Relaxed surfaces of Hf4InN (P2/m)

Miller indices refer to the conventional cell with roughly a = 5.4 Å, b = 3.2 Å, c = 13.0 Å, beta = 98.3°. A slab's termination, or an adsorbate's site, needn't be the most stable one. Unless it was free, the lattice is the bulk crystal's, which may come from another functional.

A (112) slab (40 Hf, 10 In and 10 N atoms), relaxed in r2SCAN:
60
Lattice="6.3065 0 0 1.6309 14.4277 0 0 0 25.7553" pbc="T T F"
N 1.723 4.062 7.562
Hf 3.413 5.544 7.64
Hf 6.584 5.664 7.701
In 1.786 8.299 7.681
In 6.384 11.115 7.84
Hf 3.276 2.518 7.943
N 4.838 0.978 7.959
Hf 4.915 8.28 7.973
Hf 6.425 2.567 8.067
Hf 3.275 11.084 8.22
Hf 1.586 13.798 8.309
Hf 4.752 13.906 8.432
Hf 1.81 4.311 9.975
Hf 4.954 4.452 10.018
N 6.424 2.824 10.221
Hf 3.241 7.062 10.247
Hf 1.673 1.266 10.349
In 6.486 7.082 10.328
Hf 4.801 1.236 10.399
In 4.752 9.843 10.553
Hf 1.664 9.87 10.584
N 4.8 14.116 10.634
Hf 6.228 12.476 10.7
Hf 3.1 12.638 10.832
Hf 6.468 3.041 12.418
N 4.784 1.548 12.647
Hf 3.342 3.195 12.553
Hf 1.619 5.821 12.725
In 4.839 5.821 12.746
Hf 0 0 12.878
Hf 3.153 0 12.878
In 3.098 8.606 13.009
Hf 6.319 8.606 13.03
N 3.153 12.88 13.108
Hf 4.596 11.232 13.202
Hf 1.47 11.386 13.337
Hf 4.838 1.789 14.923
N 3.137 0.312 15.121
Hf 1.709 1.952 15.056
In 3.185 4.585 15.202
Hf 6.273 4.558 15.171
In 1.452 7.345 15.428
Hf 3.136 13.192 15.356
Hf 6.265 13.162 15.406
Hf 4.697 7.366 15.509
N 1.514 11.604 15.534
Hf 2.983 9.975 15.738
Hf 6.128 10.117 15.78
Hf 3.185 0.522 17.324
Hf 6.351 0.63 17.446
Hf 4.662 3.343 17.535
Hf 1.512 11.861 17.688
Hf 3.022 6.148 17.782
Hf 4.661 11.91 17.812
N 3.099 13.45 17.796
In 1.553 3.312 17.915
In 6.151 6.129 18.074
Hf 1.353 8.763 18.054
Hf 4.525 8.884 18.115
N 6.215 10.366 18.193

A (001) slab (8 Hf, 2 In and 2 N atoms), relaxed in r2SCAN:
12
Lattice="3.2274 0 0 0 5.4181 0 0 0 25.2965" pbc="T T F"
In 1.614 2.611 7.41
Hf 0 5.409 7.599
Hf 0 3.425 9.941
Hf 1.614 0.761 10.102
N 0 1.767 11.356
Hf 0 0 12.648
Hf 1.614 2.709 12.648
N 0 3.651 13.94
Hf 1.614 4.657 15.195
Hf 0 1.993 15.356
Hf 0 0.009 17.697
In 1.614 2.807 17.886

A (20-3) slab (40 Hf, 10 In and 10 N atoms), relaxed in r2SCAN:
60
Lattice="3.2274 0 0 0 28.5352 0 0 0 26.1176" pbc="T T F"
Hf 1.614 4.271 7.694
Hf 0 18.779 7.695
N 0 2.804 7.772
In 1.614 21.385 7.816
Hf 0 15.454 8.229
Hf 1.614 1.304 8.339
Hf 0 6.896 8.271
N 0 28.228 8.292
Hf 0 23.946 8.362
In 1.614 9.673 8.465
Hf 1.614 26.8 8.641
Hf 0 12.273 8.813
Hf 1.614 17.39 9.853
Hf 0 3.294 10.104
N 0 15.845 10.326
Hf 0 20.106 10.336
Hf 0 0.006 10.614
In 1.614 5.806 10.562
Hf 1.614 14.272 10.618
In 1.614 22.778 10.773
Hf 0 8.456 10.911
N 0 12.691 10.907
Hf 0 25.327 11.156
Hf 1.614 11.156 11.271
Hf 0 16.388 12.411
Hf 1.614 1.916 12.495
In 1.614 18.943 12.715
N 0 0.392 12.793
Hf 0 4.547 12.993
Hf 0 13.094 13.059
Hf 0 21.642 13.125
Hf 1.614 27.362 13.059
N 0 25.796 13.325
In 1.614 7.245 13.402
Hf 1.614 24.272 13.622
Hf 0 9.8 13.707
Hf 1.614 15.032 14.846
Hf 0 0.861 14.962
N 0 13.497 15.21
Hf 0 17.732 15.207
In 1.614 3.41 15.345
Hf 1.614 11.916 15.5
Hf 0 26.182 15.504
In 1.614 20.382 15.555
Hf 0 6.082 15.782
N 0 10.343 15.792
Hf 0 22.894 16.014
Hf 1.614 8.798 16.264
Hf 0 13.915 17.305
Hf 1.614 27.923 17.477
In 1.614 16.515 17.652
Hf 0 2.242 17.756
Hf 0 19.292 17.847
Hf 1.614 24.884 17.779
N 0 26.495 17.826
Hf 0 10.734 17.889
In 1.614 4.803 18.301
N 0 23.384 18.346
Hf 0 7.409 18.423
Hf 1.614 21.918 18.423

A (11-3) slab (40 Hf, 10 In and 10 N atoms), relaxed in r2SCAN:
60
Lattice="6.3065 0 0 -0.3208 14.7979 0 0 0 26.6114" pbc="T T F"
N 2.869 12.885 7.782
Hf 1.799 2.817 8.015
Hf 4.859 2.771 8.248
In 1.314 5.85 8.314
Hf 0.071 0.133 8.42
Hf 3.138 0.053 8.433
Hf 4.388 5.898 8.512
In 4.48 8.929 8.671
Hf 1.32 8.917 8.846
Hf 4.369 11.995 8.754
Hf 1.235 12.188 8.843
N 3.138 2.102 9.473
N 1.242 14.152 9.861
Hf 3.136 4.078 10.545
Hf -0.001 4.219 10.472
Hf 2.845 7.139 10.804
In 6.087 7.243 10.819
Hf 1.499 1.394 10.872
Hf 4.674 1.353 10.864
In 2.897 10.344 10.988
Hf -0.201 10.437 11.048
Hf 5.829 13.498 11.221
Hf 2.653 13.336 11.373
N 1.467 3.42 11.893
N 6.207 0.702 12.302
Hf 4.675 5.608 12.901
Hf 1.489 5.422 12.972
Hf 1.27 8.555 13.169
In 4.476 8.619 13.159
Hf 3.003 2.744 13.306
Hf 6.156 2.744 13.306
Hf 4.416 11.73 13.443
In 1.209 11.667 13.452
Hf 4.517 0.065 13.639
Hf 1.01 14.678 13.71
N 6.106 4.786 14.309
N 4.54 2.068 14.718
Hf 3.032 6.95 15.239
Hf -0.144 6.788 15.391
Hf 5.887 9.849 15.563
In 2.789 9.942 15.623
Hf 1.333 4.135 15.747
Hf 4.507 4.094 15.739
In 5.906 13.043 15.792
Hf 2.84 13.147 15.807
Hf 6.007 1.269 16.139
Hf 2.871 1.41 16.067
N 4.444 6.133 16.75
N 2.868 3.386 17.138
Hf 4.45 8.098 17.769
Hf 4.366 11.369 17.765
Hf 1.316 8.29 17.858
In 1.205 11.357 17.941
Hf 1.298 14.388 18.1
Hf 2.869 5.435 18.179
Hf 5.936 5.355 18.192
In 4.372 14.436 18.298
Hf 1.148 2.717 18.363
Hf 4.208 2.671 18.596
N 2.817 7.401 18.83

A (113) slab (40 Hf, 10 In and 10 N atoms), relaxed in r2SCAN:
60
Lattice="6.3065 0 0 -3.024 15.8784 0 0 0 25.5634" pbc="T T F"
In 1.845 13.532 7.427
Hf -1.318 13.442 7.695
N 4.851 1.76 8.111
Hf 0.005 0.162 8.19
N 1.74 4.844 8.188
Hf 3.134 0.205 8.325
Hf 3.287 3.27 8.321
Hf 0.134 3.307 8.462
Hf 3.441 6.29 8.477
Hf 0.297 6.405 8.567
In 1.83 8.971 8.891
Hf -1.382 8.926 9.207
In 0.151 11.625 9.586
Hf 3.353 11.739 9.78
Hf 1.554 14.279 10.375
N 3.184 0.063 10.529
Hf 1.683 1.668 10.52
Hf -1.562 14.453 10.488
Hf 4.807 1.626 10.552
N 0.132 3.224 10.631
Hf 1.829 4.724 10.618
Hf 4.967 4.852 10.676
Hf 3.253 7.386 11.281
In 0.198 7.387 11.379
In -1.584 10.089 11.999
Hf 1.649 10.105 11.95
Hf -0.084 12.647 12.546
Hf 3.115 12.79 12.717
Hf 0 0 12.782
Hf 3.153 0 12.782
N 4.791 1.578 12.798
Hf 0.168 3.089 12.846
N -1.508 14.301 12.765
Hf 3.366 3.231 13.018
Hf 1.633 5.774 13.613
In 4.866 5.79 13.565
In 3.084 8.492 14.185
Hf 0.029 8.492 14.282
Hf -1.684 11.027 14.888
Hf 1.453 11.154 14.945
N 3.151 12.655 14.933
Hf 1.6 14.211 15.044
Hf -1.525 14.252 15.011
N 0.099 15.815 15.034
Hf 4.844 1.425 15.076
Hf 1.729 1.6 15.188
Hf -0.07 4.139 15.784
In 3.132 4.253 15.978
Hf 4.665 6.952 16.356
In 1.453 6.907 16.672
Hf 2.985 9.473 16.996
Hf -0.159 9.588 17.086
Hf 3.149 12.571 17.102
Hf -0.005 12.608 17.243
Hf 0.149 15.673 17.238
N 1.543 11.034 17.375
Hf 3.277 15.716 17.373
N -1.569 14.119 17.452
Hf 4.601 2.437 17.868
In 1.438 2.346 18.136

A (111) slab (32 Hf, 8 In and 8 N atoms), relaxed in r2SCAN:
48
Lattice="6.3065 0 0 -0.0208 13.4004 0 0 0 25.454" pbc="T T F"
In 0.044 6.306 7.621
Hf 3.203 6.324 7.796
Hf 1.741 3.687 7.924
Hf 4.861 3.766 7.922
N 0.058 2.216 8.098
Hf 1.607 0.805 8.757
Hf 4.757 0.868 8.876
N 3.151 12.705 9.052
In 3.118 8.602 9.679
Hf 4.618 11.221 9.67
Hf 1.461 11.334 9.756
Hf 0.012 8.504 9.977
Hf 1.6 5.708 10.219
In 4.821 5.687 10.292
Hf 0.135 2.928 10.431
Hf 3.287 3.08 10.452
N 4.759 1.523 10.959
Hf 0.009 0.007 11.357
Hf 3.139 0.006 11.422
N 1.504 11.907 11.898
Hf 2.982 10.331 12.233
Hf 6.142 10.484 12.372
In 1.467 7.732 12.562
Hf 4.663 7.711 12.565
In 3.167 4.889 12.892
Hf 6.278 4.91 12.889
Hf 4.799 2.137 13.082
Hf 1.652 2.289 13.221
N 3.13 0.713 13.556
Hf 1.495 12.615 14.032
Hf 4.625 12.614 14.097
N 6.182 11.098 14.495
Hf 1.347 9.54 15.002
Hf 4.499 9.693 15.023
Hf 3.034 6.912 15.235
In 6.12 6.934 15.162
Hf 4.623 4.116 15.477
Hf 3.173 1.286 15.698
Hf 0.016 1.399 15.784
In 1.516 4.019 15.775
N 1.462 13.316 16.402
Hf 6.184 11.752 16.578
Hf 3.027 11.815 16.697
N 4.576 10.405 17.356
Hf 2.893 8.934 17.53
Hf 6.08 8.855 17.532
Hf 1.432 6.296 17.658
In 4.59 6.314 17.833

A (10-1) slab (32 Hf, 8 In and 8 N atoms), relaxed in r2SCAN:
48
Lattice="3.2274 0 0 0 26.6395 0 0 0 25.4617" pbc="T T F"
Hf 0 26.588 7.691
In 1.614 7.64 8.74
Hf 0 10.205 8.691
Hf 0 23.702 8.743
In 1.614 21.062 8.791
Hf 1.614 2.188 8.93
Hf 1.614 15.608 8.923
Hf 0 4.919 9.018
Hf 0 18.277 9.031
N 0 14.133 9.239
N 0 0.777 9.642
Hf 1.614 12.687 9.846
Hf 1.614 25.953 10.297
N 0 11.149 10.539
N 0 24.426 10.78
Hf 0 7.002 11.317
Hf 1.614 9.724 11.301
Hf 1.614 22.971 11.317
Hf 0 14.99 11.445
Hf 0 20.255 11.39
In 1.614 4.285 11.503
In 1.614 17.563 11.465
Hf 0 1.747 11.583
Hf 0 12.026 12.571
Hf 0 25.109 12.891
Hf 0 8.749 13.879
In 1.614 6.211 13.959
In 1.614 19.572 13.997
Hf 0 22.146 14.017
Hf 0 3.494 14.145
Hf 1.614 14.164 14.145
Hf 0 16.881 14.072
Hf 1.614 0.771 14.16
N 0 12.709 14.682
N 0 25.986 14.922
Hf 1.614 11.182 15.165
Hf 1.614 24.448 15.616
N 0 9.718 15.82
N 0 23.002 16.223
Hf 0 5.577 16.444
Hf 0 18.858 16.43
Hf 1.614 8.308 16.532
Hf 1.614 21.527 16.539
In 1.614 2.855 16.722
Hf 0 13.433 16.719
In 1.614 16.073 16.67
Hf 0 0.291 16.771
Hf 0 10.547 17.77

A (10-2) slab (24 Hf, 6 In and 6 N atoms), relaxed in r2SCAN with the first 12 atoms held:
36
Lattice="3.2274 0 0 0 15.633 0 0 0 27.5163" pbc="T T F"
In 1.614 3.674 11.957
Hf 0 12.833 12.52
Hf 0 9.471 12.624
Hf 0 6.109 12.728
In 1.614 15.268 13.291
Hf 0 2.196 14.145
Hf 1.614 11.118 14.673
N 0 9.529 14.809
N 0 6.332 14.896
Hf 1.614 7.931 14.852
Hf 1.614 4.743 15.032
Hf 0 13.665 15.559
In 1.614 6.904 7.602
Hf 0 0.268 8.259
Hf 0 9.348 8.333
Hf 0 12.569 8.251
In 1.614 2.774 8.801
Hf 0 5.28 9.634
Hf 1.614 14.212 10.17
Hf 1.614 11.023 10.426
N 0 12.619 10.38
N 0 9.423 10.453
Hf 1.614 7.819 10.584
Hf 0 1.149 11.108
In 1.614 0.594 16.373
Hf 0 9.707 16.988
Hf 0 6.409 17.087
Hf 0 3.031 17.151
In 1.614 12.204 17.817
Hf 0 14.838 18.519
Hf 1.614 4.793 19.143
Hf 1.614 7.87 19.28
Hf 1.614 1.754 19.396
N 0 6.373 19.409
N 0 3.229 19.513
Hf 0 10.509 19.85

A (101) slab (24 Hf, 6 In and 6 N atoms), relaxed in r2SCAN with the first 12 atoms held:
36
Lattice="3.2274 0 0 0 14.8191 0 0 0 28.371" pbc="T T F"
Hf 0 4.049 12.202
Hf 0 7.15 12.761
Hf 1.614 1.346 12.929
Hf 0 10.362 13.096
Hf 0 13.463 13.656
N 0 0.696 14.39
Hf 1.614 5.251 14.677
In 1.614 8.487 15.038
Hf 0 2.693 15.28
In 1.614 11.717 15.521
Hf 1.614 0.134 15.882
N 0 4.689 16.169
Hf 0 1.31 7.604
Hf 0 4.499 8.225
Hf 1.614 13.498 8.279
Hf 0 7.619 8.549
Hf 0 10.833 8.819
N 0 12.779 9.696
Hf 1.614 2.598 9.949
In 1.614 5.82 10.384
Hf 0 0.031 10.523
In 1.614 9.113 10.773
Hf 1.614 12.273 11.158
N 0 1.997 11.487
Hf 0 6.746 16.95
Hf 0 9.832 17.422
Hf 1.614 4.068 17.674
Hf 0 13.03 17.748
Hf 0 1.289 18.321
N 0 3.305 19.087
Hf 1.614 8.117 19.648
In 1.614 11.167 19.63
Hf 0 5.286 20.114
In 1.614 14.309 20.056
Hf 1.614 2.775 20.497
N 0 7.284 20.503

A (10-1) slab (16 Hf, 4 In and 4 N atoms), relaxed in r2SCAN with the first 11 atoms held:
24
Lattice="3.2274 0 0 0 13.3198 0 0 0 24.2392" pbc="T T F"
Hf 0 6.973 10.145
Hf 1.614 9.671 10.129
In 1.614 4.274 10.197
Hf 0 1.721 10.286
Hf 0 11.908 11.508
Hf 0 8.774 12.731
In 1.614 6.221 12.82
Hf 1.614 0.825 12.888
Hf 0 3.522 12.871
N 0 12.693 13.548
Hf 1.614 11.202 14.124
In 1.614 7.675 7.554
Hf 0 10.24 7.552
Hf 1.614 2.255 7.746
Hf 0 4.932 7.765
N 0 0.787 8.142
Hf 1.614 12.683 8.793
N 0 11.137 9.425
N 0 9.7 14.704
Hf 0 5.528 15.269
Hf 1.614 8.299 15.406
Hf 0 0.155 15.545
In 1.614 2.776 15.463
Hf 0 10.541 16.667

A (211) slab (48 Hf, 12 In and 12 N atoms), relaxed in r2SCAN with the first 27 atoms held:
72
Lattice="8.4274 0 0 1.2204 13.3447 0 0 0 26.7994" pbc="T T F"
Hf 0.948 9.482 11.301
Hf 4.704 12.236 11.499
Hf 7.239 1.645 11.697
In 0.531 4.121 11.904
Hf 2.251 6.742 12.153
Hf 3.949 9.378 12.378
N 5.838 10.632 12.456
Hf 7.682 11.959 12.499
N 9.525 13.286 12.541
Hf 1.766 1.195 12.619
Hf 3.464 3.83 12.845
In 5.185 6.451 13.094
Hf 6.903 8.928 13.301
Hf 2.232 11.681 13.499
Hf 4.767 1.09 13.696
In 6.486 3.567 13.903
Hf 8.206 6.188 14.152
Hf 1.477 8.823 14.378
N 3.366 10.077 14.456
Hf 5.21 11.404 14.498
N 7.053 12.731 14.541
Hf 7.721 0.64 14.619
Hf 0.992 3.276 14.844
In 2.713 5.897 15.093
Hf 4.431 8.373 15.3
Hf 8.187 11.127 15.498
Hf 2.295 0.536 15.696
Hf 0.188 0.136 7.651
Hf 3.594 2.634 7.809
In 5.538 5.105 7.855
N 4.75 1.078 8.447
Hf 7.076 7.708 8.375
N 2.421 11.748 8.364
Hf 8.98 10.561 8.483
Hf 6.604 2.341 8.733
Hf 4.162 13.11 8.683
In 1.704 7.612 8.847
Hf 8.38 4.992 9.025
Hf 3.433 10.075 9.341
Hf 7.223 12.849 9.318
Hf 1.268 2.165 9.694
In 2.961 4.693 9.845
Hf 4.677 7.297 10.204
Hf 6.399 9.928 10.353
N 8.28 11.212 10.416
Hf 1.712 12.507 10.531
N 2.363 0.516 10.616
Hf 4.265 1.742 10.673
Hf 5.924 4.358 10.855
In 7.648 6.996 11.165
In 4.009 3.03 15.826
Hf 5.761 5.68 16.147
Hf 7.436 8.277 16.332
N 0.945 9.519 16.446
Hf 2.818 10.785 16.495
Hf 5.249 0.117 16.604
N 4.593 12.146 16.614
Hf 6.966 2.729 16.792
In 8.695 5.263 17.163
Hf 1.944 7.746 17.288
Hf 5.856 10.588 17.565
Hf 9.408 13.31 17.613
Hf 3.285 5.046 17.952
In 1.518 2.393 18.145
Hf 5.016 7.732 18.231
Hf 8.887 10.203 18.374
N 2.022 11.695 18.456
Hf 3.852 12.771 18.519
Hf 4.548 2.286 18.627
N 6.925 8.985 18.566
In 6.056 4.907 19.134
Hf 7.967 7.324 19.14

A (100) slab (16 Hf, 4 In and 4 N atoms), relaxed in r2SCAN with the first 9 atoms held:
24
Lattice="3.2274 0 0 0 13.0059 0 0 0 25.2042" pbc="T T F"
Hf 1.614 2.603 10.841
Hf 0 7.94 11.214
N 0 1.54 12.029
In 1.614 5.49 12.347
Hf 0 10.629 12.857
Hf 1.614 0.405 13.156
Hf 0 3.188 13.455
In 1.614 8.327 13.965
N 0 12.277 14.283
Hf 0 9.907 7.491
Hf 1.614 12.567 7.858
Hf 0 2.256 8.184
In 1.614 7.537 8.561
N 0 11.401 8.938
Hf 0 5.06 9.754
Hf 1.614 10.391 10.135
Hf 0 0.026 10.438
Hf 0 5.905 15.017
Hf 1.614 11.187 15.411
Hf 0 0.728 15.95
Hf 1.614 3.537 16.48
Hf 0 8.792 16.485
N 0 2.461 17.002
In 1.614 6.444 17.56
